Relaxed structures: amorphous La40Hf38Ta22 oxide

A learned potential made each cell by melting and quenching, and DFT then relaxed it at 0 K.

A cell of the glass, with its volume free (Hf13La14O67Ta8), relaxed in r2SCAN+rVV10:
102
Lattice="11.3801 0 0 0 11.3801 0 0 0 11.3801" pbc="T T T"
O 1.412 1.46 0.035
O 8.289 10.66 0.124
O 3.96 2.525 0.312
O 9.041 8 0.275
Hf 9.907 3.619 0.486
O 1.049 7.17 0.478
O 3.712 7.415 0.456
O 10.189 5.677 0.659
Ta 2.143 3.138 0.931
La 2.393 9.14 1.112
O 6.254 1.138 1.243
O 9.782 1.675 1.195
O 2.756 4.961 1.224
O 0.331 3.488 1.529
O 7.284 5.917 1.618
La 4.894 5.904 1.804
O 6.631 9.065 1.822
Hf 11.281 6.721 2.216
La 8.067 0.313 2.327
O 9.306 3.923 2.504
La 4.513 1.381 2.596
O 3.704 10.504 2.554
O 2.495 2.638 2.747
O 0.538 8.637 2.7
Hf 10.88 2.205 3.036
O 0.379 0.448 3.066
O 6.608 3.863 3.227
Ta 8.164 5.25 3.233
Hf 5.215 9.448 3.216
O 4.251 7.644 3.291
O 9.401 9.973 3.272
O 9.525 6.685 3.413
O 0.775 5.781 3.632
O 6.106 11.232 3.745
Hf 11.228 10.093 3.864
O 9.217 1.561 4.003
O 4.396 5.088 4.113
O 6.818 6.502 4.185
O 11.143 3.197 4.752
La 2.224 4.157 4.753
La 8.181 8.623 4.779
O 4.683 2.467 4.885
Ta 5.932 3.852 4.996
O 8.528 4.576 5.013
Hf 5.007 6.88 5.1
O 5.623 8.867 5.129
O 10.662 8.931 5.445
Hf 9.284 2.68 5.701
La 10.421 5.959 5.811
O 0.875 11.131 5.872
La 5.965 0.497 6.008
O 7.116 2.675 6.019
O 7.946 10.405 6.123
O 5.755 5.188 6.34
O 1.959 2.458 6.481
O 3.651 6.45 6.531
O 1.121 5.278 6.571
O 3.751 0.002 6.656
O 8.507 7.24 6.72
O 2.133 8.624 6.775
Ta 2.045 0.703 7.054
O 9.13 1.285 7.09
Hf 0.314 9.482 7.086
O 9.952 3.996 7.211
Hf 1.929 6.833 7.588
O 11.328 7.602 7.712
O 5.831 7.65 7.771
Hf 8.414 10.892 7.974
O 3.577 4.169 8.118
O 6.267 11.007 8.125
Hf 4.895 5.791 8.231
La 0.669 3.636 8.393
Ta 7.668 7.251 8.389
La 4.347 9.461 8.377
O 1.99 10.455 8.422
O 10.358 10.248 8.453
O 0.858 1.22 8.646
O 6.866 5.438 8.659
La 8.169 3.318 8.768
O 3.415 7.133 9.049
O 8.132 8.993 9.1
O 3.358 1.458 9.157
O 5.809 2.778 9.333
O 1.088 6.066 9.374
O 9.163 6.357 9.366
O 8.216 0.97 9.483
Ta 4.037 3.23 9.73
O 10.372 2.932 10.035
Ta 2.022 0.169 10.103
La 10.845 7.867 10.07
O 4.5 5.093 10.334
La 6.017 0.632 10.434
O 2.104 3.896 10.407
La 10.27 0.535 10.536
O 6.81 7.266 10.531
O 5.831 9.677 10.452
Hf 2.582 6.058 10.786
O 3.508 10.68 10.789
O 0.77 10.232 10.857
O 8.136 4.074 11.04
Hf 8.258 6.081 11.238
Ta 7.321 9.025 11.367

A cell of the glass, with its volume free (Hf13La13O63Ta7), relaxed in r2SCAN+rVV10:
96
Lattice="11.0012 0 0 0 11.0012 0 0 0 11.0012" pbc="T T T"
Hf 4.336 2.176 0.123
O 7.465 8.569 0.084
O 5.209 7.734 0.246
O 9.936 9.491 0.158
O 9.13 2.141 0.31
O 1.599 9.562 0.27
Hf 5.235 5.692 0.428
O 2.452 2.593 0.647
O 7.296 5.53 0.634
Hf 7.421 3.501 0.694
Ta 1.771 4.5 0.736
La 3.953 9.689 0.706
O 5.434 3.719 0.996
O 0.742 6.063 1.001
O 9.338 7.264 1.558
O 4.403 0.975 1.795
O 0.295 3.341 1.836
O 5.999 9.907 2.131
Hf 9.772 2.076 2.248
O 7.943 0.734 2.329
O 2.776 4.855 2.327
O 5.154 6.327 2.336
La 0.267 8.809 2.318
La 7.065 7.765 2.438
O 8.477 3.636 2.457
O 10.696 0.247 2.578
La 10.129 5.405 2.593
O 2.598 9.78 2.687
La 2.096 1.115 2.802
Ta 5.748 0.512 3.234
O 9.029 9.002 3.461
O 5.929 2.361 3.7
Hf 3.707 6.06 3.689
O 2.198 7.402 3.763
Hf 8.848 10.912 4.003
O 8.404 6.065 4.122
O 10.721 7.262 4.125
O 4.282 0.074 4.321
O 9.495 1.827 4.386
O 2.313 2.516 4.547
O 4.563 7.86 4.63
O 6.993 0.046 4.702
Hf 3.015 9.325 4.677
O 10.97 4.503 4.864
O 1.467 10.658 4.916
O 5.326 5.376 5.034
O 7.02 8.257 5.049
O 2.619 5.06 5.111
Hf 9.016 7.651 5.244
La 4.756 3.083 5.45
La 8.5 4.038 5.39
Hf 1.066 6.491 5.397
Ta 1.327 3.443 5.862
O 9.191 9.862 5.919
Ta 5.801 7.052 5.964
O 1.839 8.217 6.139
O 7.543 6.233 6.547
O 10.393 6.959 6.67
O 3.787 9.773 6.675
La 0.137 10.798 6.661
O 0.292 2.182 6.852
La 6.883 10.348 6.926
O 2.913 2.986 7.036
O 5.485 1.282 7.141
O 1.205 5.051 7.085
O 4.066 6.775 7.064
O 6.702 3.811 7.2
O 6.021 8.237 7.504
O 9.446 4.489 7.587
Ta 3.035 8.273 7.784
La 3.39 0.781 8.035
O 1.68 9.772 8.35
O 8.093 1.135 8.359
La 3.334 4.904 8.456
Hf 7.75 5.423 8.471
Hf 0.047 6.03 8.476
Hf 6.512 2.347 8.609
O 1.918 6.957 8.666
O 7.881 7.436 8.957
La 10.088 2.75 9.151
O 4.544 2.867 9.194
O 10.665 8.026 9.243
O 10.812 0.377 9.254
O 5.762 5.982 9.334
O 4.117 8.681 9.277
O 6.366 10.06 9.344
Ta 6.125 8.178 9.543
O 7.729 3.717 9.643
O 0.95 4.38 9.733
O 9.501 5.707 9.781
Ta 0.413 9.706 9.881
O 3.759 0.455 10.193
Hf 9.148 7.549 10.63
O 6.442 1.76 10.728
O 3.365 5.14 10.767
La 7.913 10.951 10.982

A cell of the glass, with its volume free (Hf13La14O67Ta8), relaxed in r2SCAN+rVV10:
102
Lattice="11.2282 0 0 0 11.2282 0 0 0 11.2282" pbc="T T T"
La 1.262 4.678 0.042
Ta 6.519 0.528 0.095
O 7.226 5.1 0.318
O 10.351 10.96 0.395
O 4.687 11.082 0.378
O 8.067 1.847 0.541
O 11.171 3.011 0.789
O 3.624 2.927 0.962
O 6.053 8.009 1.048
La 8.743 9.197 0.959
O 1.776 1.214 1.144
O 8.997 6.872 1.092
Hf 1.016 10.515 1.058
O 1.145 6.702 1.268
O 2.628 9.17 1.422
O 7.187 10.854 1.677
O 5.998 1.924 1.854
O 11.039 9.05 2.146
Ta 7.893 2.033 2.449
O 5.071 4.457 2.498
La 6.594 6.172 2.533
Hf 0.521 2.207 2.581
La 4.907 9.921 2.587
O 9.774 1.577 2.693
Ta 4.325 2.662 2.727
O 8.047 3.826 2.922
Ta 0.456 7.423 2.882
O 0.791 0.127 3.049
O 3.881 0.735 3.021
O 10.212 6.418 3.249
O 2.483 2.952 3.381
O 11.153 4.06 3.368
O 8.491 8.824 3.546
O 4.827 7.599 3.715
O 7.666 0.842 3.891
O 1.985 6.751 3.909
La 9.917 10.717 4
Hf 9.434 4.581 4.276
O 7.944 6.028 4.415
O 5.387 2.498 4.542
O 11.046 8.36 4.701
La 2.346 0.623 4.84
O 0.508 2.122 4.917
Hf 9.133 7.534 4.899
Ta 3.565 7.271 5.025
La 1.519 4.408 5.098
O 5.201 10.712 5.101
O 2.88 9.109 5.196
O 3.804 5.288 5.387
Hf 6.587 0.819 5.54
O 8.853 3.407 5.81
O 10.363 5.743 5.758
O 0.3 10.727 5.774
Hf 4.962 3.778 6.046
O 3.181 2.587 6.144
O 8.491 0.105 6.184
Hf 1.028 8.885 6.278
O 6.437 5.112 6.611
O 1.962 7.012 6.601
O 4.768 7.438 6.615
O 8.188 8.03 6.6
La 10.383 1.547 6.696
O 6.584 2.55 6.781
La 4.388 9.866 7.298
O 6.12 0.149 7.476
Hf 6.724 6.933 7.501
Ta 7.995 3.957 7.578
O 1.537 4.261 7.618
O 2.105 9.884 7.714
O 10.996 8.595 7.848
O 1.192 1.338 7.875
Ta 2.526 2.604 8.038
La 10.965 6.169 8.046
O 4.404 3.709 8.087
O 8.402 5.735 8.218
La 8.167 10.115 8.206
O 9.518 3.108 8.346
O 6.215 8.774 8.293
La 3.385 6.118 8.355
O 3.835 1.115 8.631
Hf 5.817 1.841 8.593
O 10.205 0.032 8.77
O 6.911 3.58 9.068
Hf 0.66 10.187 9.062
O 5.782 6.403 9.283
O 7.413 0.945 9.549
O 1.496 6.552 9.564
O 3.874 8.432 9.843
O 2.441 2.999 9.937
O 8.126 7.769 9.99
O 10.246 5.288 10.258
Hf 5.835 8.232 10.299
O 1.837 11.182 10.34
La 9.922 1.79 10.458
O 5.301 2 10.546
O 6.936 9.991 10.526
Ta 8.601 6.076 10.73
O 0.762 8.937 10.65
Hf 3.254 1.282 10.941
La 5.156 4.349 10.945
O 3.458 5.941 11.049
Hf 2.392 7.79 11.127

A cell of the glass, with its volume free (Hf13La14O67Ta8), relaxed in r2SCAN+rVV10:
102
Lattice="11.1839 0 0 0 11.1839 0 0 0 11.1839" pbc="T T T"
La 2.207 9.546 0.147
O 8.647 5.492 0.17
O 2.827 5.055 0.529
Hf 4.449 6.164 0.538
O 5.951 7.898 0.494
O 8.965 8.134 0.648
O 6.568 0.723 0.687
O 4.43 10.222 0.813
O 2.698 0.979 0.98
O 9.703 1.561 0.979
O 4.827 2.763 0.985
O 11.073 10.322 0.965
O 6.247 5.258 1.107
Hf 0.605 1.169 1.195
O 0.93 3.135 1.341
Hf 7.616 6.82 1.335
La 9.862 3.994 1.537
O 3.466 7.798 1.504
O 7.615 3.196 1.593
Hf 4.561 0.888 1.982
Hf 8.009 1.134 2.035
Ta 5.156 8.809 2.109
O 0.947 6.964 2.334
La 10.27 8.66 2.467
O 1.894 9.666 2.543
Hf 5.684 3.794 2.56
O 4.417 5.495 2.651
La 2.112 4.558 2.858
O 8.886 6.261 2.918
O 6.472 7.635 2.926
O 5.7 10.429 2.885
O 8.848 10.611 2.913
O 6.191 1.795 3.115
O 0.59 0.969 3.185
O 3.862 2.97 3.378
Ta 2.24 7.85 3.382
O 8.82 2.093 3.728
O 10.659 4.433 3.766
O 4.132 8.501 3.816
O 3.43 0.423 3.869
Hf 1.521 10.756 4.262
O 6.495 4.177 4.449
O 2.652 6.357 4.504
Ta 9.449 5.672 4.711
La 5.255 6.447 4.723
O 1.176 8.722 4.708
O 9.234 8.669 4.671
O 7.136 0.136 4.863
Ta 8.869 10.51 4.852
Hf 7.208 2.2 4.961
La 10.827 2.353 5.123
Hf 3.241 2.158 5.159
O 1.9 3.676 5.151
O 10.766 10.755 5.161
La 5.097 10.373 5.262
O 10.812 6.564 5.529
O 5.195 1.686 5.635
O 1.634 1.037 5.671
O 6.244 8.355 5.653
O 7.858 6.353 5.774
O 9.118 4.131 5.885
O 8.98 1.074 6.176
O 3.075 9.997 6.52
La 1.622 5.557 6.669
La 10.728 8.679 6.785
O 8.287 9.831 6.794
O 7.187 2.778 6.923
Hf 7.418 4.78 7.043
O 3.932 6.805 6.955
O 3.332 2.089 7.329
Ta 7.155 8.132 7.282
O 5.348 4.286 7.397
Hf 5.319 2.214 7.643
O 0.216 2.59 7.608
O 1.539 7.857 7.691
O 6.556 0.493 7.916
Hf 3.341 8.613 7.928
Ta 8.509 0.441 7.962
La 1.654 0.583 7.997
O 6.422 6.435 7.981
O 10.88 5.328 8.07
O 8.887 7.692 8.103
O 5.747 9.006 8.184
O 10.436 10.849 8.16
O 2.878 4.735 8.546
Ta 4.462 5.729 8.526
Ta 10.205 3.622 8.651
O 8.403 4.566 8.738
O 8.941 2.014 8.954
O 3.192 10.122 9.287
O 5.079 1.963 9.609
O 3.914 7.206 9.695
O 8.317 10.576 9.675
La 9.981 6.696 9.871
O 0.031 8.758 9.94
La 5.813 10.656 10.031
O 5.061 4.842 10.152
Hf 10.302 10.446 10.242
O 0.717 0.624 10.267
O 10.746 3.919 10.355
La 3.035 3.111 10.633
La 6.906 3.406 10.635

A cell of the glass, with its volume free (Hf13La13O63Ta7), relaxed in r2SCAN+rVV10:
96
Lattice="10.9294 0 0 0 10.9294 0 0 0 10.9294" pbc="T T T"
O 9.197 0.331 0.048
Hf 2.348 2.666 0.138
O 0.455 6.496 0.078
Ta 0.034 4.626 0.325
La 8.407 2.574 0.427
O 4.162 3.566 0.609
Ta 6.868 8.142 0.665
O 6.876 10.208 0.723
Ta 2.357 10.426 0.729
O 7.463 6.372 0.948
O 5.036 7.686 1.149
O 9.967 8.631 1.25
O 0.659 10.687 1.548
O 2.769 1.323 1.622
O 9.626 4.35 1.627
O 1.423 3.91 1.753
Hf 8.959 10.372 1.944
O 6.608 2.359 2.089
La 5.261 0.521 2.222
La 5.677 4.553 2.277
O 3.115 9.5 2.319
O 9.417 1.439 2.378
O 7.584 8.565 2.462
O 3.303 6.016 2.67
La 0.774 8.548 2.893
La 0.73 1.733 3.007
O 0.254 6.263 2.956
La 8.807 6.404 2.957
Hf 4.479 7.662 3.119
O 7.378 0.012 3.359
Hf 1.778 5.1 3.47
O 5.926 6.481 3.582
O 9.896 9.726 3.629
O 7.81 4.575 3.839
O 5.263 9.437 3.887
La 8.057 2.24 4.103
O 1.485 10.693 4.121
O 2.477 3.319 4.198
O 4.075 1.058 4.437
O 5.347 3.71 4.574
O 2.901 8.014 4.551
Ta 7.321 9.367 4.616
Hf 3.285 10.094 4.664
O 8.033 7.656 4.989
O 10.389 2.025 5.149
Ta 3.956 2.753 5.413
O 1.315 5.856 5.404
O 8.558 10.367 5.749
La 6.707 5.481 5.77
La 0.007 10.466 5.877
O 4.928 7.106 6.044
O 6.327 9.367 6.235
Hf 3.005 6.761 6.34
O 10.669 7.935 6.259
O 8.044 2.697 6.374
O 3.613 4.774 6.441
O 2.487 10.004 6.422
O 9.326 5.117 6.59
O 5.217 1.936 6.781
O 2.594 2.454 6.796
Hf 10.026 2.811 6.985
Ta 10.86 6.169 6.977
O 0.513 4.109 7.491
La 8.573 8.855 7.625
O 0.254 1.187 7.655
O 7.027 7.046 7.712
Hf 5.376 8.298 7.675
Hf 6.971 1.885 7.822
Hf 2.459 4.111 8.024
O 1.726 6.173 7.954
La 2.974 0.536 8.103
O 3.509 7.763 8.109
O 4.803 10.2 8.233
O 6.528 3.89 8.343
O 7.396 10.873 8.436
O 10.068 6.937 8.612
O 9.043 2.094 8.756
O 10.51 9.783 8.982
O 4.218 5.115 9.128
O 3.427 2.637 9.265
La 7.91 5.75 9.423
Hf 10.551 0.836 9.6
O 6.013 1.757 9.782
Ta 5.189 3.612 9.822
O 5.938 8.462 9.772
Hf 5.952 10.571 9.822
O 9.66 4.435 9.935
O 1.714 0.708 10.133
O 1.784 4.453 10.09
La 2.887 6.777 10.156
O 8.396 8.113 10.188
Hf 10.479 8.223 10.308
O 1.689 8.831 10.762
O 0.181 2.513 10.924
O 6.59 4.253 10.923
O 4.189 10.758 10.927

A cell of the glass, with its volume free (Hf13La14O67Ta8), relaxed in r2SCAN+rVV10:
102
Lattice="11.2355 0 0 0 11.2355 0 0 0 11.2355" pbc="T T T"
La 10.08 0.497 0.066
O 5.313 6.818 0.16
O 1.184 0.616 0.476
O 7.186 2.341 0.549
O 5.253 4.094 0.511
O 5.551 0.369 0.641
O 7.995 5.204 0.839
O 8.139 10.508 0.901
O 3.519 2.145 1.152
O 0.409 6.328 1.336
O 3.082 10.459 1.391
Hf 0.854 4.355 1.523
Ta 7.066 0.697 1.709
Hf 9.646 6.304 1.741
O 10.448 10.116 1.708
O 7.689 7.888 1.804
O 3.359 7.641 1.932
Ta 2.335 0.99 2.051
O 10.201 4.31 2.051
O 8.892 1.438 2.21
La 4.419 5.379 2.443
La 1.101 8.626 2.452
Ta 8.81 9.425 2.512
O 1.08 2.417 2.614
O 2.284 4.804 2.859
O 10.046 7.949 2.888
La 4.668 9.508 2.929
La 8.061 3.598 2.997
O 6.946 10.384 3.048
O 6.209 1.757 3.12
O 1.28 11.01 3.347
O 8.572 5.858 3.527
O 3.547 0.765 3.635
O 5.478 7.351 3.561
La 10.61 1.038 3.796
O 6.192 4.854 3.993
O 9.399 10.341 4.13
Ta 7.041 6.678 4.345
O 2.903 9.11 4.392
O 0.803 7.429 4.513
O 7.968 8.331 4.523
O 3.964 3.257 4.646
O 9.843 3.171 4.711
Hf 5.1 1.607 4.833
La 1.695 3.703 4.917
Hf 2.384 11.024 5.2
O 4.837 10.901 5.444
O 1.06 1.409 5.483
La 7.392 10.474 5.474
O 7.026 1.599 5.619
La 10.162 8.042 5.665
O 2.904 6.098 5.767
Ta 2.19 7.887 5.826
O 0.938 9.835 5.981
O 6.712 6.475 6.21
La 5.053 4.632 6.263
O 9.388 5.807 6.384
Hf 9.527 3.746 6.551
O 9.278 10.04 6.927
O 7.435 4.027 6.984
O 4.999 2.13 7.122
O 2.8 3.617 7.085
O 3.414 8.598 7.081
O 2.818 0.504 7.173
O 6.697 9.097 7.232
O 0.889 7.468 7.271
O 0.118 3.977 7.365
La 11.196 0.221 7.535
O 9.19 1.963 7.501
Hf 7.07 2.04 7.643
Hf 7.979 6.024 7.784
La 4.725 10.162 7.997
La 2.191 5.669 8.132
Ta 3.046 2.119 8.244
O 4.604 5.721 8.176
O 8.942 7.746 8.254
O 7.108 0.127 8.353
Ta 8.08 9.597 8.527
O 1.185 2.191 8.809
O 9.148 4.544 8.873
O 1.022 10.341 9.217
O 6.483 2.964 9.433
Ta 11.055 3.787 9.375
O 0.216 5.628 9.466
O 3.882 3.351 9.576
O 9.599 10.244 9.558
O 3.738 0.811 9.712
O 6.996 5.697 9.676
La 11.033 8.04 9.687
Hf 4.926 5.179 10.041
O 7.072 8.806 9.969
O 3.934 9.294 10.088
O 3.052 5.993 10.379
O 9.71 2.789 10.475
Hf 7.96 3.865 10.54
Hf 2.4 10.604 10.585
O 0.954 3.673 10.916
Hf 5.007 2.172 11.024
O 9.394 7.251 11.132
Hf 7.336 7.261 11.162
Hf 3.417 7.738 11.21
O 1.588 8.664 11.186
